Relaxed structures from a DFT study of these cases:
- interstitial Os in OsSi (Pm-3m)
- interstitial Si in OsSi (Pm-3m)
- Os on Si's site in OsSi (Pm-3m)
- Si vacancy in OsSi (Pm-3m)
- Os vacancy in OsSi (Pm-3m)
- Si on Os's site in OsSi (Pm-3m)

They can include metastable forms and reference structures, such as a clean host or a free molecule. Learned potentials proposed many of the starting structures, and made any amorphous part.

A periodic cell (Os107Si109), relaxed in r2SCAN:
216
Lattice="8.8081 8.8081 8.8081 -8.8081 8.8081 -8.8081 -8.8081 8.8081 8.8081" pbc="T T T"
Os -7.34 7.409 -7.34
Si -5.868 5.868 -5.868
Si -5.845 8.781 -5.845
Os -7.34 10.276 -4.473
Os -4.404 4.405 -4.404
Os -7.34 7.343 -4.406
Os -4.403 7.339 -4.403
Os -10.274 10.276 -4.406
Os -4.406 10.276 -4.406
Si -2.936 5.872 -2.936
Si -5.868 8.804 -2.932
Si -2.933 8.809 -2.933
Si -8.812 11.748 -2.932
Si -5.868 11.748 -2.932
Si -2.933 11.744 -2.933
Os -1.466 1.468 -1.466
Os -4.403 4.404 -1.468
Os -1.469 4.405 -1.469
Os -7.34 7.34 -1.47
Os -4.404 7.34 -1.469
Os -1.468 7.34 -1.468
Os -10.276 10.276 -1.47
Os -7.34 10.276 -1.493
Os -4.404 10.276 -1.47
Os -1.468 10.276 -1.468
Os -13.212 13.213 -1.468
Os -10.276 13.212 -1.469
Os -7.34 13.212 -1.47
Os -4.404 13.212 -1.469
Os -1.468 13.213 -1.468
Si -2.94 2.94 -0.004
Si -0.027 2.964 -0.027
Si -5.873 5.872 0.001
Si -2.939 5.875 0.001
Si -0.004 5.876 -0.004
Si -5.871 8.807 0
Si -2.936 8.809 0.001
Si -0.001 8.808 -0.001
Si -11.744 11.744 0.001
Si -8.809 11.745 0
Si -5.871 11.745 0
Si -2.936 11.744 0.001
Si -0.001 11.744 -0.001
Si -14.676 14.676 -0.004
Si -11.741 14.677 0.001
Si -8.808 14.68 0.001
Si -5.873 14.68 0.001
Si -2.939 14.677 0.001
Si -0.004 14.676 -0.004
Os -1.399 1.468 1.468
Si 1.468 1.468 1.468
Os 1.468 4.335 1.468
Os -4.402 4.404 1.468
Os -1.466 4.402 1.468
Os -7.34 7.342 1.468
Os -4.404 7.34 1.468
Os -1.468 7.338 1.468
Os 1.468 7.315 1.468
Os -10.275 10.276 1.468
Os -7.34 10.276 1.468
Os -4.405 10.276 1.468
Os -1.467 10.276 1.468
Os 1.468 10.276 1.468
Os -13.212 13.214 1.468
Os -10.276 13.212 1.468
Os -7.34 13.211 1.468
Os -4.404 13.212 1.468
Os -1.468 13.214 1.468
Os 1.468 13.238 1.468
Os -10.278 16.148 1.468
Os -7.34 16.15 1.468
Os -4.402 16.148 1.468
Os -13.215 16.151 1.468
Os -1.466 16.151 1.468
Si -2.94 2.94 2.94
Si -5.873 5.872 2.935
Si -2.939 5.875 2.935
Si -0.004 5.876 2.94
Si 2.94 5.876 2.94
Si -5.871 8.807 2.936
Si -2.936 8.809 2.935
Si -0.001 8.808 2.937
Si 2.937 8.808 2.937
Si -11.744 11.744 2.935
Si -8.809 11.745 2.936
Si -5.871 11.745 2.936
Si -2.936 11.744 2.935
Si -0.001 11.744 2.937
Si 2.937 11.744 2.937
Si -11.741 14.677 2.935
Si -8.808 14.68 2.935
Si -5.873 14.68 2.935
Si -2.939 14.677 2.935
Si -0.004 14.676 2.94
Si -11.74 17.613 2.94
Si -8.808 17.615 2.937
Si -5.872 17.615 2.937
Si -2.94 17.613 2.94
Si -0.027 2.964 2.964
Si 2.964 2.964 2.964
Si -0.027 17.589 2.964
Os -4.403 4.404 4.404
Os -1.469 4.405 4.405
Os 1.468 4.402 4.402
Os 4.405 4.405 4.405
Os -7.34 7.34 4.406
Os -4.404 7.34 4.405
Os -1.468 7.34 4.404
Os 1.468 7.338 4.404
Os 4.404 7.34 4.404
Os -10.276 10.276 4.406
Os -7.34 10.276 4.429
Os -4.404 10.276 4.406
Os -1.468 10.276 4.404
Os 1.468 10.276 4.403
Os 4.404 10.276 4.404
Os -10.276 13.212 4.405
Os -7.34 13.212 4.406
Os -4.404 13.212 4.405
Os -1.468 13.213 4.404
Os 1.468 13.214 4.404
Os -10.277 16.148 4.404
Os -7.34 16.149 4.404
Os -4.403 16.148 4.404
Os -1.469 16.147 4.405
Os -10.278 19.084 4.404
Os -7.34 19.084 4.403
Os -4.402 19.084 4.404
Si -2.936 5.872 5.872
Si 0.001 5.875 5.875
Si 2.935 5.875 5.875
Si 5.872 5.872 5.872
Si -5.868 8.804 5.868
Si -2.933 8.809 5.869
Si 0.001 8.809 5.872
Si 2.935 8.809 5.872
Si 5.869 8.809 5.869
Si -8.812 11.748 5.868
Si -5.868 11.748 5.868
Si -2.933 11.744 5.869
Si 0.001 11.744 5.872
Si 2.935 11.744 5.872
Si 5.869 11.744 5.869
Si -8.808 14.683 5.869
Si -5.873 14.683 5.869
Si -2.936 14.68 5.872
Si 0.001 14.677 5.875
Si 2.935 14.677 5.875
Si -8.808 17.617 5.872
Si -5.873 17.617 5.872
Si -2.939 17.617 5.875
Si -0.004 17.613 5.876
Si -8.808 20.552 5.872
Si -5.873 20.552 5.872
Si -2.939 20.552 5.875
Os -7.34 7.343 7.343
Os -4.403 7.339 7.339
Os -1.469 7.34 7.34
Os 1.468 7.34 7.34
Os 4.405 7.34 7.34
Os 7.339 7.339 7.339
Os -4.406 10.276 7.342
Os -1.47 10.276 7.34
Os 1.468 10.276 7.342
Os 4.406 10.276 7.34
Os -7.34 13.21 7.343
Os -4.403 13.214 7.339
Os -1.469 13.212 7.34
Os 1.468 13.212 7.34
Os -7.34 16.146 7.34
Os -4.404 16.148 7.34
Os -1.468 16.148 7.34
Os -7.34 19.084 7.342
Os -4.404 19.084 7.34
Os -7.34 22.022 7.34
Os -7.34 10.276 7.409
Si -5.845 8.781 8.781
Si -2.932 8.804 8.804
Si 0 8.807 8.807
Si 2.936 8.807 8.807
Si 5.868 8.804 8.804
Si 8.781 8.781 8.781
Si -2.932 11.748 8.804
Si 0 11.745 8.807
Si 2.936 11.745 8.807
Si -5.845 11.772 8.781
Si -5.868 14.684 8.804
Si -2.933 14.683 8.809
Si 0.001 14.68 8.809
Si -5.871 17.616 8.807
Si -2.936 17.617 8.809
Si -0.001 17.615 8.808
Si -5.871 20.552 8.807
Os -4.473 10.276 10.276
Os -1.493 10.276 10.276
Os 1.468 10.276 10.276
Os 4.429 10.276 10.276
Os -4.406 13.21 10.276
Os -1.47 13.212 10.276
Os 1.468 13.211 10.276
Os -4.404 16.146 10.276
Os -1.468 16.149 10.276
Os -4.405 19.084 10.276
Si -2.932 11.748 11.748
Si 0 11.745 11.745
Si 2.936 11.745 11.745
Si -2.933 14.683 11.744
Si 0.001 14.68 11.744
Si -2.936 17.617 11.744
Si -0.001 17.615 11.744
Os -1.469 13.212 13.212
Os 1.468 13.212 13.212
Os -1.468 16.148 13.213
Si 0.001 14.677 14.677
Si 2.935 14.677 14.677
Si -0.004 17.613 14.676

A periodic cell (Os109Si107, net moment 1.6 μB), relaxed in r2SCAN:
216
Lattice="8.8081 8.8081 8.8081 -8.8081 8.8081 -8.8081 -8.8081 8.8081 8.8081" pbc="T T T"
Os -7.316 7.316 -7.316
Si -5.859 5.859 -5.859
Si -8.808 8.808 -5.867
Si -5.859 8.808 -5.859
Os -4.404 4.404 -4.404
Os -7.337 7.337 -4.401
Os -4.4 7.34 -4.4
Os -10.279 10.279 -4.401
Os -7.337 10.279 -4.401
Os -4.4 10.276 -4.4
Si -2.95 2.95 -2.95
Si -5.874 5.874 -2.934
Si -2.934 5.874 -2.934
Si -8.808 8.808 -2.937
Si -5.872 8.808 -2.932
Si -2.933 8.808 -2.933
Si -11.742 11.742 -2.934
Si -8.808 11.744 -2.932
Si -5.874 11.742 -2.934
Si -2.934 11.742 -2.934
Os -1.492 1.492 -1.492
Os -4.408 4.408 -1.468
Os -1.471 4.407 -1.471
Os -7.341 7.341 -1.467
Os -4.404 7.341 -1.467
Os -1.467 7.341 -1.467
Os -10.276 10.276 -1.467
Os -7.341 10.276 -1.467
Os -4.404 10.276 -1.467
Os -1.467 10.276 -1.467
Os -13.208 13.208 -1.468
Os -10.276 13.212 -1.467
Os -7.341 13.212 -1.467
Os -4.408 13.208 -1.468
Os -1.471 13.209 -1.471
Os 0 0 0
Si -2.95 2.95 0
Si 0 2.941 0
Si -5.875 5.875 0
Si -2.936 5.876 0
Si 0 5.871 0
Si -8.808 8.808 0
Si -5.873 8.808 0
Si -2.935 8.808 0
Si 0 8.808 0
Si -11.741 11.741 0
Si -8.808 11.743 0
Si -5.875 11.741 0
Si -2.936 11.741 0
Si 0 11.745 0
Si -14.667 14.667 0
Si -11.741 14.68 0
Si -8.808 14.681 0
Si -5.876 14.68 0
Si -2.95 14.667 0
Si 0 14.675 0
Os -1.492 1.492 1.492
Os 1.492 1.492 1.492
Os -4.408 4.408 1.468
Os -1.471 4.407 1.471
Os 1.471 4.407 1.471
Os -7.341 7.341 1.467
Os -4.404 7.341 1.467
Os -1.467 7.341 1.467
Os 1.467 7.341 1.467
Os -10.276 10.276 1.467
Os -7.341 10.276 1.467
Os -4.404 10.276 1.467
Os -1.467 10.276 1.467
Os 1.467 10.276 1.467
Os -13.208 13.208 1.468
Os -10.276 13.212 1.467
Os -7.341 13.212 1.467
Os -4.408 13.208 1.468
Os -1.471 13.209 1.471
Os 1.471 13.209 1.471
Os -13.209 16.145 1.471
Os -10.276 16.149 1.467
Os -7.341 16.149 1.467
Os -4.407 16.145 1.471
Os -1.492 16.124 1.492
Si -2.95 2.95 2.95
Si 0 2.95 2.95
Si 2.95 2.95 2.95
Si -5.874 5.874 2.934
Si -2.934 5.874 2.934
Si 0 5.876 2.936
Si 2.934 5.874 2.934
Si -8.808 8.808 2.937
Si -5.872 8.808 2.932
Si -2.933 8.808 2.933
Si 0 8.808 2.935
Si 2.933 8.808 2.933
Si -11.742 11.742 2.934
Si -8.808 11.744 2.932
Si -5.874 11.742 2.934
Si -2.934 11.742 2.934
Si 0 11.741 2.936
Si 2.934 11.742 2.934
Si -11.742 14.682 2.934
Si -8.808 14.683 2.933
Si -5.874 14.682 2.934
Si -2.95 14.667 2.95
Si 0 14.667 2.95
Si -11.741 17.616 2.936
Si -8.808 17.616 2.935
Si -5.876 17.616 2.936
Si -2.95 17.616 2.95
Os -4.404 4.404 4.404
Os -1.468 4.408 4.408
Os 1.468 4.408 4.408
Os 4.404 4.404 4.404
Os -7.337 7.337 4.401
Os -4.4 7.34 4.4
Os -1.467 7.341 4.404
Os 1.467 7.341 4.404
Os 4.4 7.34 4.4
Os -10.279 10.279 4.401
Os -7.337 10.279 4.401
Os -4.4 10.276 4.4
Os -1.467 10.276 4.404
Os 1.467 10.276 4.404
Os 4.4 10.276 4.4
Os -10.276 13.216 4.4
Os -7.34 13.216 4.4
Os -4.404 13.212 4.404
Os -1.468 13.208 4.408
Os 1.468 13.208 4.408
Os -10.276 16.149 4.404
Os -7.341 16.149 4.404
Os -4.408 16.148 4.408
Os -1.471 16.145 4.407
Os -10.276 19.084 4.404
Os -7.341 19.084 4.404
Os -4.408 19.084 4.408
Si -5.859 5.859 5.859
Si -2.934 5.874 5.874
Si 0 5.875 5.875
Si 2.934 5.874 5.874
Si 5.859 5.859 5.859
Si -8.808 8.808 5.867
Si -5.859 8.808 5.859
Si -2.932 8.808 5.872
Si 0 8.808 5.873
Si 2.932 8.808 5.872
Si 5.859 8.808 5.859
Si -2.934 11.742 5.874
Si 0 11.741 5.875
Si 2.934 11.742 5.874
Si -8.808 11.758 5.859
Si -5.859 11.758 5.859
Si -8.808 14.684 5.872
Si -5.874 14.682 5.874
Si -2.934 14.682 5.874
Si 0 14.68 5.876
Si -8.808 17.616 5.873
Si -5.875 17.616 5.875
Si -2.936 17.616 5.876
Si -8.808 20.549 5.872
Si -5.874 20.55 5.874
Os -7.316 7.316 7.316
Os -4.401 7.337 7.337
Os -1.467 7.341 7.341
Os 1.467 7.341 7.341
Os 4.401 7.337 7.337
Os 7.316 7.316 7.316
Os -7.316 10.301 7.316
Os -4.401 10.279 7.337
Os -1.467 10.276 7.341
Os 1.467 10.276 7.341
Os 4.401 10.279 7.337
Os -7.337 13.215 7.337
Os -4.4 13.216 7.34
Os -1.467 13.212 7.341
Os 1.467 13.212 7.341
Os -7.341 16.149 7.341
Os -4.404 16.149 7.341
Os -1.467 16.149 7.341
Os -7.341 19.084 7.341
Os -4.404 19.084 7.341
Os -7.337 22.017 7.337
Si -5.867 8.808 8.808
Si -2.937 8.808 8.808
Si 0 8.808 8.808
Si 2.937 8.808 8.808
Si 5.867 8.808 8.808
Si -2.932 11.744 8.808
Si 0 11.743 8.808
Si 2.932 11.744 8.808
Si -5.859 11.758 8.808
Si -5.872 14.684 8.808
Si -2.933 14.683 8.808
Si 0 14.681 8.808
Si -5.873 17.616 8.808
Si -2.935 17.616 8.808
Si -5.872 20.549 8.808
Os -4.401 10.279 10.279
Os -1.467 10.276 10.276
Os 1.467 10.276 10.276
Os 4.401 10.279 10.279
Os -4.4 13.216 10.276
Os -1.467 13.212 10.276
Os 1.467 13.212 10.276
Os -4.404 16.149 10.276
Os -1.467 16.149 10.276
Os -4.404 19.084 10.276
Si -2.934 11.742 11.742
Si 0 11.741 11.741
Si 2.934 11.742 11.742
Si -2.934 14.682 11.742
Si 0 14.68 11.741
Si -2.936 17.616 11.741
Os -1.468 13.208 13.208
Os 1.468 13.208 13.208
Os -1.471 16.145 13.209
Si 0 14.667 14.667
